Relaxed point defects in ZrAu3 (Pmmn)

Each is one defect in a periodic cell, named by the atoms that it adds and removes. Nearby atoms may have rearranged, and its site needn't be the most stable one. Unless it was free, the lattice is the bulk crystal's, which may come from another functional.

One interstitial H atom (Au6HZr2), relaxed in r2SCAN with the lattice free:
9
Lattice="-4.8924 0.0911 -0.0682 -0.0697 0.0017 -4.9456 0.1169 -6.1933 0.0017" pbc="T T T"
H -2.562 -2.733 -4.314
Zr -3.598 -4.608 -4.183
Au -3.838 -1.382 -4.197
Au -1.309 0.002 -3.292
Au -1.11 -3.212 -3.229
Au -3.646 -3.059 -1.7
Au -3.703 0.018 -1.697
Au -1.099 -4.715 -0.795
Zr -1.258 -1.563 -0.813
